Relaxed structures from a DFT study of an interstitial N2 molecule in amorphous InGaZnO4 of low density (5.53 g/cm³)

They can include metastable forms and reference structures, such as a clean host or a free molecule. Learned potentials proposed many of the starting structures, and made any amorphous part.

A periodic cell (Ga24In24N2O96Zn24), relaxed in r2SCAN:
170
Lattice="13.1425 0 0 0 13.1425 0 0 0 13.1425" pbc="T T T"
Zn 5.321 4.41 0.047
O 3.679 0.074 0.089
Zn 9.965 7.117 0.116
Zn 7.481 2.097 0.244
O 5.334 10.726 0.259
O 11.256 1.039 0.382
O 11.818 7.435 0.374
O 3.529 5.123 0.564
O 11.264 4.245 0.764
Ga 8.335 9.568 0.828
Ga 6.531 12.093 0.776
O 8.094 11.298 1.002
In 11.709 9.857 1.147
In 12.753 5.659 1.245
O 4.011 7.868 1.229
O 6.936 8.375 1.157
Zn 2.347 3.617 1.264
Ga 2.14 8.402 1.296
O 2.83 10.168 1.331
O 0.891 13.052 1.295
O 6.147 5.452 1.439
Ga 5.248 9.261 1.447
Ga 12.276 0.348 1.711
O 9.024 6.253 1.702
O 9.88 9.088 1.728
In 9.412 4.159 1.773
Zn 3.954 0.639 1.911
Ga 4.452 6.173 1.926
O 8.071 2.439 2.075
O 3.661 2.482 2.215
Ga 7.206 6.79 2.188
O 0.384 9.429 2.153
O 11.729 11.752 2.183
O 5.921 13.135 2.234
In 1.573 11.391 2.369
O 0.94 4.308 2.465
O 1.449 7.078 2.594
O 11.899 6.758 3.002
O 12.258 1.628 3.066
O 5.674 9.954 3.111
O 3.605 5.195 3.34
In 9.996 7.723 3.251
O 5.437 7.018 3.382
Ga 0.065 8.074 3.444
O 3.341 12.501 3.351
In 6.956 1.577 3.525
N 8.709 11.827 3.456
O 10.213 4.02 3.699
N 8.636 10.774 3.745
Ga 3.917 3.378 3.758
O 7.962 7.504 3.77
Ga 1.607 5.495 3.851
In 5.289 11.803 3.891
O 11.268 9.431 4.102
In 10.501 1.992 4.158
In 0.257 2.932 4.228
O 0.798 11.78 4.211
In 11.911 11.407 4.309
O 5.58 3.005 4.429
Zn 6.271 8.617 4.439
Zn 11.4 5.381 4.494
O 2.333 3.402 4.766
Ga 4.188 6.556 4.766
O 6.16 0.276 4.931
O 0.055 4.906 4.886
O 10.869 13.102 4.941
O 8.626 1.603 4.996
O 2.406 6.464 5.213
In 2.314 12.925 5.161
O 10.323 6.88 5.266
O 0.261 8.232 5.253
Zn 8.385 6.66 5.542
O 4.575 8.241 5.558
O 0.936 1.284 5.788
O 11.709 2.525 5.832
O 5.346 10.909 5.806
O 3.631 1.338 5.998
Zn 6.109 4.196 5.961
In 11.489 8.535 5.976
Zn 9.165 13.019 5.954
Ga 5.44 1.375 6.23
O 5.007 5.654 6.158
O 8.055 11.564 6.219
O 7.981 4.928 6.31
O 7.334 8.182 6.27
Ga 2.287 2.516 6.408
Zn 8.442 2.923 6.381
Zn 1.504 7.444 6.556
In 3.742 9.831 6.583
O 12.352 11.451 6.619
O 2.66 11.595 6.638
In 12.163 0.518 6.663
O 6.561 2.61 6.989
Zn 8.119 9.776 7.021
Ga 6.432 11.796 6.998
In 5.712 7.283 7.254
O 9.996 9.438 7.252
Zn 0.959 10.907 7.353
O 1.938 9.164 7.513
O 5.538 0.109 7.647
Zn 11.639 3.344 7.58
O 10.172 13.094 7.689
O 11.974 7.981 7.926
O 9.58 3.198 7.954
O 2.184 3.312 7.979
Zn 10.861 11.221 7.994
O 4.636 8.746 8.286
In 8.222 5.015 8.41
O 1.474 6.739 8.437
O 6.937 10.683 8.418
O 12.254 1.543 8.514
O 12.446 4.703 8.58
Ga 10.261 8.121 8.608
Zn 1.263 4.838 8.749
O 6.627 6.317 8.828
O 9.844 6.3 8.795
O 1.097 11.859 9.037
In 9.613 1.428 9.09
Ga 0.072 7.655 9.191
Ga 5.886 0.889 9.266
O 4.997 2.535 9.537
In 2.77 8.637 9.466
O 7.651 0.768 9.668
Zn 3.046 2.753 9.654
O 11.44 10.561 9.677
Ga 11.289 5.47 9.755
In 5.678 9.907 9.772
O 9.316 8.897 9.934
In 2.912 12.316 9.91
Ga 0.083 1.229 10.023
O 7.694 3.948 10.166
O 3.765 10.395 10.248
O 1.976 1.181 10.282
O 0.819 8.951 10.28
Zn 5.492 6.726 10.403
O 4.814 13.059 10.428
O 2.183 4.353 10.532
O 12.139 6.926 10.498
O 3.635 7.203 10.624
Ga 5.952 3.594 10.67
In 0.131 10.975 10.703
O 10.447 4.34 10.882
O 6.454 8.398 10.926
O 9.958 1.361 11.105
O 12.741 2.705 11.1
Ga 8.197 8.027 11.128
Ga 10.293 10.134 11.123
O 12.822 13.044 11.289
Zn 8.286 13.1 11.325
O 5.288 5.113 11.373
Ga 8.754 4.652 11.506
O 9.611 11.765 11.564
Ga 0.995 3.643 11.775
O 1.96 11.661 11.785
O 8.679 6.428 11.877
In 2.637 6.117 12.037
Zn 12.96 7.981 12.034
Zn 10.997 13.008 11.993
Zn 5.041 0.877 12.128
O 11.943 9.999 12.22
In 11.001 2.822 12.349
O 5.831 2.692 12.37
O 9.161 9.01 12.394
In 1.611 0.477 12.552
O 6.927 0.303 12.687
O 0.772 5.211 12.686
O 1.6 7.835 12.805
Zn 3.509 11.148 12.841
O 1.797 2.492 12.947
O 8.793 3.493 12.924

A periodic cell (Ga24In24N2O96Zn24), relaxed in HSE06:
170
Lattice="13.1425 0 0 0 13.1425 0 0 0 13.1425" pbc="T T T"
Zn 5.332 4.437 0.022
O 3.668 0.078 0.111
Zn 9.955 7.085 0.108
Zn 7.468 2.103 0.254
O 11.809 7.3 0.324
O 5.319 10.728 0.302
O 11.271 1.041 0.371
O 3.543 5.143 0.546
O 11.258 4.173 0.78
Ga 8.357 9.563 0.832
Ga 6.524 12.092 0.799
O 8.084 11.285 0.97
Zn 2.346 3.63 1.237
In 12.72 5.602 1.207
O 4.058 7.879 1.218
O 6.966 8.371 1.167
In 11.671 9.996 1.169
Ga 2.203 8.368 1.272
O 0.856 13.01 1.29
O 6.157 5.46 1.432
O 2.763 10.152 1.358
Ga 5.299 9.254 1.464
Ga 12.269 0.387 1.731
O 9.034 6.228 1.704
O 9.913 9.098 1.721
In 9.411 4.137 1.775
Zn 3.945 0.639 1.935
Ga 4.473 6.176 1.919
O 8.046 2.454 2.084
O 3.632 2.483 2.213
Ga 7.235 6.777 2.179
O 0.264 9.495 2.206
O 11.658 11.827 2.229
O 5.914 13.131 2.251
O 0.945 4.356 2.435
In 1.53 11.374 2.398
O 1.508 7.155 2.605
O 11.909 6.789 2.986
O 12.263 1.664 3.083
O 5.691 9.969 3.119
O 3.602 5.207 3.324
In 10.016 7.762 3.26
O 5.444 7.014 3.379
Ga 0.088 8.076 3.416
N 8.71 12.017 3.405
O 3.328 12.485 3.363
In 6.964 1.59 3.544
Ga 3.916 3.392 3.737
O 10.219 4.011 3.692
N 8.597 10.966 3.663
Ga 1.613 5.515 3.822
O 7.985 7.502 3.751
In 5.278 11.808 3.9
In 10.519 2.01 4.203
In 0.268 2.945 4.243
O 11.103 9.516 4.209
O 0.761 11.816 4.214
In 11.887 11.419 4.341
O 5.583 3.03 4.388
Zn 6.28 8.61 4.428
Zn 11.406 5.392 4.459
O 2.339 3.394 4.754
O 0.065 4.917 4.847
Ga 4.18 6.572 4.755
O 6.153 0.288 4.922
O 8.638 1.616 5.008
O 10.886 13.128 4.976
O 2.398 6.483 5.188
O 0.22 8.261 5.225
In 2.302 12.923 5.158
O 10.33 6.88 5.251
Zn 8.397 6.653 5.525
O 4.577 8.251 5.542
O 0.95 1.292 5.78
O 11.737 2.539 5.848
O 5.327 10.927 5.809
Zn 6.1 4.201 5.932
O 3.635 1.322 6
In 11.464 8.531 5.984
Zn 9.18 13.022 5.983
O 5.002 5.664 6.137
Ga 5.437 1.354 6.244
O 8.055 11.564 6.206
O 7.975 4.931 6.324
O 7.337 8.173 6.253
Ga 2.303 2.511 6.395
Zn 8.423 2.927 6.398
Zn 1.477 7.458 6.528
In 3.745 9.822 6.577
O 2.652 11.567 6.591
In 12.182 0.526 6.67
O 12.364 11.485 6.651
O 6.536 2.617 6.965
Zn 8.136 9.771 6.997
Ga 6.438 11.779 6.993
In 5.72 7.274 7.225
O 9.998 9.433 7.292
Zn 0.975 10.911 7.366
O 1.951 9.155 7.502
Zn 11.633 3.308 7.626
O 5.57 0.1 7.655
O 10.171 13.105 7.723
O 11.976 7.984 7.923
O 9.567 3.173 7.973
O 2.213 3.321 7.956
Zn 10.883 11.226 8.022
O 4.636 8.71 8.261
In 8.22 5.031 8.412
O 1.459 6.737 8.414
O 6.93 10.658 8.402
O 12.318 1.524 8.502
O 12.445 4.69 8.597
Ga 10.275 8.114 8.628
Zn 1.267 4.833 8.732
O 6.619 6.313 8.801
O 9.847 6.293 8.798
In 9.556 1.413 9.103
O 1.125 11.836 9.062
Ga 0.076 7.655 9.185
Ga 5.876 0.861 9.286
In 2.77 8.621 9.444
O 5.009 2.513 9.544
Zn 3.051 2.742 9.633
O 7.635 0.741 9.704
In 5.674 9.867 9.732
O 11.458 10.558 9.709
Ga 11.294 5.469 9.762
In 2.917 12.298 9.948
Ga 0.104 1.205 10.026
O 9.343 8.88 9.962
O 7.702 3.953 10.156
O 3.773 10.381 10.167
O 1.988 1.168 10.288
O 0.833 8.943 10.274
Zn 5.481 6.718 10.38
O 4.802 13.053 10.447
O 2.18 4.333 10.523
O 12.138 6.933 10.482
O 3.615 7.184 10.607
Ga 5.965 3.578 10.663
In 0.15 10.954 10.71
O 10.459 4.351 10.906
O 6.46 8.393 10.901
O 9.96 1.351 11.096
O 12.741 2.675 11.101
Ga 8.197 8.024 11.135
Ga 10.307 10.121 11.142
O 5.305 5.102 11.345
O 12.844 13.019 11.289
Zn 8.285 13.07 11.36
Ga 8.758 4.641 11.506
O 9.631 11.752 11.582
Ga 1.002 3.608 11.759
O 1.976 11.647 11.802
O 8.656 6.415 11.866
In 2.624 6.096 12.015
Zn 11.015 13.011 11.98
Zn 5.036 0.874 12.145
Zn 12.951 7.962 12.058
In 10.999 2.805 12.338
O 11.948 9.986 12.256
O 5.831 2.695 12.367
O 9.164 8.99 12.404
In 1.603 0.457 12.57
O 6.92 0.298 12.71
O 0.791 5.168 12.682
O 1.607 7.806 12.807
O 1.783 2.465 12.948
O 8.79 3.487 12.922
Zn 3.492 11.161 12.921
